Relaxed structures from a DFT study of the etch step (*N)2ZrF2 + HF(g) + H2O(g) → (*N)ZrF3 + *NH + H2O(g) (HF breaking the Zr-N back bond, with H2O as the proton's relay; once the site has reacted with 1 HF; Zr in place of the reacting Si atom; the site also has a dative bond to *NH; the site also has a dative bond to *NH2) on β-Si3N4(0001) with 6.0 NH2 and 6.0 NH per nm²

They can include metastable forms, forms that only their symmetry keeps from distorting, and reference structures, such as a clean host or a free molecule. Many lattices were held, and may come from another functional. Learned potentials proposed many of the starting structures, and made any amorphous part.

A slab (3 F, 45 H, 68 N, 44 Si and 1 Zr atoms), relaxed in r2SCAN+rVV10 with the first 60 atoms held:
161
Lattice="13.1581 0 0 -6.5791 11.3953 0 0 0 25" pbc="T T F"
H 10.907 0.976 6
H 6.859 1.361 6
H 1.971 1.461 6
H 4.328 4.775 6
H 0.28 5.159 6
H 8.55 5.26 6
H -2.251 8.573 6
H 6.859 8.958 6
H 1.971 9.058 6
H 4.546 1.866 6.36
H -0.657 2.727 6.36
H 9.269 3.005 6.359
H -2.033 5.664 6.36
H 5.922 6.525 6.36
H 2.689 6.803 6.359
H 4.546 9.463 6.36
H -0.657 10.323 6.36
H -3.89 10.602 6.359
N 8.772 0 7.197
Si 10.487 0.212 7.197
Si 7.731 1.379 7.197
Si 1.52 2.207 7.197
N -0.203 2.392 7.197
N 4.609 2.426 7.197
N 8.752 2.779 7.197
N 2.193 3.798 7.197
Si 3.908 4.011 7.197
Si 1.152 5.177 7.197
Si 8.099 6.006 7.197
N -1.97 6.225 7.197
N 6.376 6.191 7.197
N 2.173 6.577 7.197
N -4.386 7.597 7.197
Si -2.672 7.809 7.197
Si 7.731 8.975 7.197
Si 1.52 9.804 7.197
N -0.203 9.989 7.197
N 4.609 10.023 7.197
N -4.406 10.375 7.197
N 4.386 0 8.649
N 10.985 1.02 8.649
N 1.97 1.372 8.649
N 6.783 1.406 8.649
Si 5.059 1.591 8.649
Si -1.152 2.42 8.649
Si 9.251 3.586 8.649
N -2.193 3.799 8.649
N 4.406 4.818 8.649
N 0.203 5.205 8.649
N 8.549 5.171 8.649
Si -1.52 5.389 8.649
Si 5.427 6.218 8.649
Si 2.672 7.384 8.649
N 4.386 7.597 8.649
N -2.173 8.617 8.649
N 1.97 8.969 8.649
N 6.782 9.003 8.649
Si 5.059 9.188 8.649
Si -1.152 10.017 8.649
Si -3.908 11.183 8.649
N 8.773 0.005 10.121
Si 10.492 0.2 10.104
Si 7.737 1.392 10.1
Si 1.515 2.219 10.089
N -0.218 2.402 10.109
N 4.626 2.416 10.09
N 8.769 2.792 10.098
N 2.198 3.807 10.138
Si 3.922 3.998 10.107
Si 1.163 5.189 10.097
Si 8.085 6.004 10.1
N -1.957 6.207 10.098
N 6.361 6.185 10.093
N 2.175 6.597 10.099
N 8.774 7.59 10.124
Si -2.666 7.796 10.103
Si 7.74 8.978 10.101
Si 1.505 9.811 10.097
N -0.218 9.986 10.094
N 4.623 10.013 10.096
N -4.394 10.374 10.093
N 2.007 1.354 11.458
N 6.788 1.424 11.545
N 1.958 8.986 11.548
N 10.984 0.998 11.573
Si 5.067 1.577 11.55
Si -1.162 2.401 11.56
Si 9.248 3.6 11.561
N 4.413 4.8 11.561
N 0.217 5.198 11.559
N 8.549 5.178 11.552
Si -1.506 5.388 11.562
Si 5.417 6.204 11.556
Si 2.67 7.421 11.552
N 4.388 7.598 11.644
N -2.167 8.591 11.557
N 6.802 9 11.554
Si 5.088 9.181 11.554
Si -1.161 9.994 11.56
Si -3.903 11.183 11.552
N -2.179 3.791 11.687
N -2.184 11.38 11.654
H 2.242 1.999 12.212
N 4.543 2.439 12.926
N 8.735 2.724 12.935
N -2.026 6.241 12.949
N 6.436 6.225 12.922
N -0.164 9.977 12.943
N 4.586 10.052 12.938
N -4.477 10.38 12.945
Si 10.44 0.193 13.027
H 0.25 1.33 12.961
Si 7.7 1.36 13.011
Si 3.922 4.031 13.045
Si 1.196 5.182 12.978
Si 8.124 6.026 13.007
N 2.153 6.589 12.958
Si -2.672 7.838 13.035
Si 7.723 8.975 13.031
Si 1.527 9.797 13.018
N -0.22 2.241 13.065
N 2.16 11.392 13.135
N -4.377 7.612 13.173
N 2.234 3.875 13.272
H 4.153 1.808 13.622
H -2.553 5.623 13.575
H 2.942 6.495 13.603
H 6.082 6.875 13.625
H 4.208 9.416 13.641
H -0.527 10.624 13.642
H -0.995 2.104 13.73
H 9.454 2.745 13.653
H -3.913 10.58 13.766
H -0.772 5.254 14.328
N 6.718 1.288 14.422
N 4.428 4.919 14.432
N 0.209 5.016 14.449
N 8.691 5.189 14.413
N -2.23 8.712 14.445
N 6.73 8.868 14.44
N 2.126 9.017 14.434
N 10.798 1.003 14.508
H 6.049 2.023 14.603
H 8.326 4.259 14.574
H 5.409 5.095 14.586
H 1.848 8.068 14.628
H -1.253 8.872 14.639
H 6.094 9.632 14.621
F 2.423 1.338 14.791
Zr 1.28 2.921 14.888
H 11.655 0.965 15.047
H 10.018 1.075 15.146
H 0.557 5.611 15.197
H 7.158 0.959 15.27
H 3.932 4.709 15.291
H 8.659 5.739 15.262
H -2.749 8.486 15.282
H 7.239 8.626 15.281
H 2.155 9.585 15.27
F -0.269 2.229 15.91
F 2.17 3.911 16.308

A slab (3 F, 45 H, 68 N, 44 Si and 1 Zr atoms), relaxed in r2SCAN+rVV10 with the first 60 atoms held:
161
Lattice="13.1581 0 0 -6.5791 11.3953 0 0 0 25" pbc="T T F"
H 10.907 0.976 6
H 6.859 1.361 6
H 1.971 1.461 6
H 4.328 4.775 6
H 0.28 5.159 6
H 8.55 5.26 6
H -2.251 8.573 6
H 6.859 8.958 6
H 1.971 9.058 6
H 4.546 1.866 6.36
H -0.657 2.727 6.36
H 9.269 3.005 6.359
H -2.033 5.664 6.36
H 5.922 6.525 6.36
H 2.689 6.803 6.359
H 4.546 9.463 6.36
H -0.657 10.323 6.36
H -3.89 10.602 6.359
N 8.772 0 7.197
Si 10.487 0.212 7.197
Si 7.731 1.379 7.197
Si 1.52 2.207 7.197
N -0.203 2.392 7.197
N 4.609 2.426 7.197
N 8.752 2.779 7.197
N 2.193 3.798 7.197
Si 3.908 4.011 7.197
Si 1.152 5.177 7.197
Si 8.099 6.006 7.197
N -1.97 6.225 7.197
N 6.376 6.191 7.197
N 2.173 6.577 7.197
N -4.386 7.597 7.197
Si -2.672 7.809 7.197
Si 7.731 8.975 7.197
Si 1.52 9.804 7.197
N -0.203 9.989 7.197
N 4.609 10.023 7.197
N -4.406 10.375 7.197
N 4.386 0 8.649
N 10.985 1.02 8.649
N 1.97 1.372 8.649
N 6.783 1.406 8.649
Si 5.059 1.591 8.649
Si -1.152 2.42 8.649
Si 9.251 3.586 8.649
N -2.193 3.799 8.649
N 4.406 4.818 8.649
N 0.203 5.205 8.649
N 8.549 5.171 8.649
Si -1.52 5.389 8.649
Si 5.427 6.218 8.649
Si 2.672 7.384 8.649
N 4.386 7.597 8.649
N -2.173 8.617 8.649
N 1.97 8.969 8.649
N 6.782 9.003 8.649
Si 5.059 9.188 8.649
Si -1.152 10.017 8.649
Si -3.908 11.183 8.649
N 8.768 0.005 10.117
Si 10.486 0.201 10.101
Si 7.738 1.395 10.1
Si 1.519 2.228 10.075
N -0.216 2.389 10.119
N 4.627 2.419 10.09
N 8.768 2.795 10.099
N 2.199 3.812 10.134
Si 3.925 4.003 10.108
Si 1.161 5.194 10.099
Si 8.084 6.001 10.102
N -1.959 6.203 10.099
N 6.359 6.183 10.095
N 2.175 6.6 10.101
N 8.772 7.588 10.124
Si -2.668 7.793 10.103
Si 7.735 8.974 10.102
Si 1.504 9.811 10.097
N -0.219 9.982 10.094
N 4.621 10.016 10.095
N -4.4 10.373 10.091
N 2.073 1.373 11.44
N 6.787 1.422 11.546
Si 5.074 1.576 11.547
N 1.957 8.99 11.548
Si -3.888 11.17 11.542
N 10.956 1.007 11.565
Si -1.169 2.383 11.581
Si 9.246 3.596 11.569
N 4.404 4.806 11.566
N 0.215 5.197 11.56
N 8.55 5.177 11.554
Si -1.51 5.384 11.565
Si 5.415 6.209 11.56
Si 2.671 7.428 11.553
N 4.388 7.606 11.648
N -2.173 8.593 11.555
N 6.796 9 11.553
Si 5.082 9.194 11.56
Si -1.158 9.987 11.561
N -2.174 3.783 11.699
N -2.175 11.377 11.651
H 2.515 2.018 12.097
H 0.749 1.691 12.494
N 4.516 2.439 12.912
N 8.721 2.73 12.94
N -2.033 6.242 12.946
N 6.433 6.223 12.927
N -0.166 9.967 12.946
N 4.577 10.08 12.937
N -4.485 10.388 12.931
Si 10.421 0.226 13.027
Si 7.692 1.364 13.017
N -0.09 2.093 12.981
Si 3.903 4.037 13.05
Si 1.189 5.201 12.983
Si 8.123 6.026 13.011
N 2.154 6.599 12.957
Si -2.679 7.839 13.036
Si 7.719 8.981 13.029
Si 1.525 9.793 13.023
N -4.384 7.617 13.169
N 2.148 11.389 13.153
N 2.213 3.883 13.276
H -0.47 1.262 13.434
H 4.173 1.809 13.634
H 9.471 2.667 13.631
H -2.558 5.626 13.576
H 2.939 6.508 13.607
H 6.078 6.872 13.63
H -0.534 10.611 13.646
H 4.223 9.445 13.653
H -3.974 10.641 13.771
H -0.784 5.286 14.331
N 6.691 1.29 14.418
N 4.415 4.909 14.44
N 0.195 5.034 14.44
N 8.701 5.195 14.412
N -2.234 8.707 14.447
N 6.729 8.89 14.44
N 2.123 9.012 14.439
N 10.731 1.115 14.464
H 6.055 2.054 14.603
H 8.39 4.244 14.554
H 5.397 5.083 14.595
H 1.841 8.062 14.628
H -1.258 8.859 14.649
H 6.115 9.67 14.632
F 2.335 1.31 14.796
H 11.553 1.535 14.882
Zr 1.213 2.911 14.864
H 10.069 0.9 15.196
H 0.556 5.591 15.212
H 7.15 0.985 15.265
H 3.918 4.691 15.297
H 8.666 5.729 15.27
H -2.765 8.494 15.28
H 7.23 8.621 15.277
H 2.126 9.578 15.277
F -0.402 2.392 15.881
F 2.139 3.864 16.294

A slab (3 F, 45 H, 68 N, 44 Si and 1 Zr atoms), relaxed in r2SCAN+rVV10 with the first 60 atoms held:
161
Lattice="13.1581 0 0 -6.5791 11.3953 0 0 0 25" pbc="T T F"
H 10.907 0.976 6
H 6.859 1.361 6
H 1.971 1.461 6
H 4.328 4.775 6
H 0.28 5.159 6
H 8.55 5.26 6
H -2.251 8.573 6
H 6.859 8.958 6
H 1.971 9.058 6
H 4.546 1.866 6.36
H -0.657 2.727 6.36
H 9.269 3.005 6.359
H -2.033 5.664 6.36
H 5.922 6.525 6.36
H 2.689 6.803 6.359
H 4.546 9.463 6.36
H -0.657 10.323 6.36
H -3.89 10.602 6.359
N 8.772 0 7.197
Si 10.487 0.212 7.197
Si 7.731 1.379 7.197
Si 1.52 2.207 7.197
N -0.203 2.392 7.197
N 4.609 2.426 7.197
N 8.752 2.779 7.197
N 2.193 3.798 7.197
Si 3.908 4.011 7.197
Si 1.152 5.177 7.197
Si 8.099 6.006 7.197
N -1.97 6.225 7.197
N 6.376 6.191 7.197
N 2.173 6.577 7.197
N -4.386 7.597 7.197
Si -2.672 7.809 7.197
Si 7.731 8.975 7.197
Si 1.52 9.804 7.197
N -0.203 9.989 7.197
N 4.609 10.023 7.197
N -4.406 10.375 7.197
N 4.386 0 8.649
N 10.985 1.02 8.649
N 1.97 1.372 8.649
N 6.783 1.406 8.649
Si 5.059 1.591 8.649
Si -1.152 2.42 8.649
Si 9.251 3.586 8.649
N -2.193 3.799 8.649
N 4.406 4.818 8.649
N 0.203 5.205 8.649
N 8.549 5.171 8.649
Si -1.52 5.389 8.649
Si 5.427 6.218 8.649
Si 2.672 7.384 8.649
N 4.386 7.597 8.649
N -2.173 8.617 8.649
N 1.97 8.969 8.649
N 6.782 9.003 8.649
Si 5.059 9.188 8.649
Si -1.152 10.017 8.649
Si -3.908 11.183 8.649
N 8.778 0 10.118
Si 10.495 0.199 10.104
Si 7.741 1.385 10.095
N -0.228 2.402 10.115
N 4.621 2.418 10.09
N 8.75 2.796 10.092
Si 3.91 3.997 10.103
Si 1.164 5.172 10.103
Si 8.079 6.007 10.095
N -1.943 6.226 10.092
N 6.357 6.192 10.092
N 2.178 6.583 10.092
N 8.77 7.588 10.123
Si -2.669 7.802 10.097
Si 7.741 8.976 10.096
Si 1.508 9.807 10.096
N -0.213 9.987 10.088
N 4.624 10.014 10.095
N -4.361 10.34 10.074
Si 1.508 2.175 10.162
N 2.194 3.782 10.171
N 6.8 1.408 11.541
Si 5.085 1.588 11.541
Si -1.221 2.426 11.532
Si 9.218 3.62 11.546
Si -1.502 5.396 11.55
Si 2.673 7.41 11.541
N -2.179 8.614 11.545
N 1.948 8.973 11.546
Si -1.157 10.005 11.545
Si -3.889 11.19 11.503
N 4.402 0 11.624
N 10.978 0.996 11.579
N 1.905 1.297 11.569
N 10.931 3.826 11.605
N 4.395 4.818 11.555
N 0.224 5.175 11.568
N 8.518 5.192 11.554
Si 5.413 6.218 11.552
N 4.391 7.609 11.636
N 6.81 9.05 11.56
Si 5.086 9.195 11.558
N 4.626 2.478 12.912
N 8.73 2.733 12.927
N 6.424 6.248 12.926
N -2.013 6.266 12.928
N 2.172 6.544 12.923
N -0.172 9.987 12.936
N 4.568 10.051 12.939
Si 10.431 0.192 13.034
Si 7.706 1.362 13.012
Si 3.961 4.031 13.03
Si 1.157 5.187 13.033
Si 8.117 6.055 13.002
Si -2.668 7.841 13.014
Si 7.723 9.008 13.035
Si 1.521 9.789 13.014
N -4.417 10.437 12.99
N -0.384 2.455 13.066
N -4.375 7.646 13.148
N 2.153 11.384 13.136
N 2.233 3.812 13.341
H -0.322 3.417 13.416
H -2.429 5.637 13.616
H 2.912 6.528 13.625
H 6.08 6.929 13.607
H -3.625 10.305 13.631
H -0.525 10.655 13.622
Zr 1.533 1.407 13.716
H 4.368 1.856 13.678
H -1.083 2.071 13.73
H 9.431 2.8 13.659
H 4.238 9.41 13.66
N 6.752 1.289 14.439
H 2.162 3.745 14.366
N 4.425 4.916 14.437
N 0.176 5.121 14.425
N 8.678 5.223 14.414
N -2.255 8.743 14.418
N 6.728 8.846 14.432
N 2.089 8.983 14.427
N 10.828 1.016 14.508
F 0.222 0.217 14.58
H 8.29 4.305 14.583
H 5.406 5.129 14.556
H -0.562 5.785 14.591
H 1.754 8.051 14.627
H -1.287 8.955 14.608
F 3.224 1.032 14.706
H 6.101 2.017 14.689
H 6.221 9.685 14.683
H 11.667 0.724 14.999
H 10.056 1.148 15.146
H 7.161 0.847 15.249
H 0.358 4.471 15.179
H 7.266 8.54 15.235
F 1.127 2.568 15.349
H 4.004 4.628 15.312
H 8.661 5.779 15.259
H -2.769 8.524 15.26
H 2.133 9.55 15.263
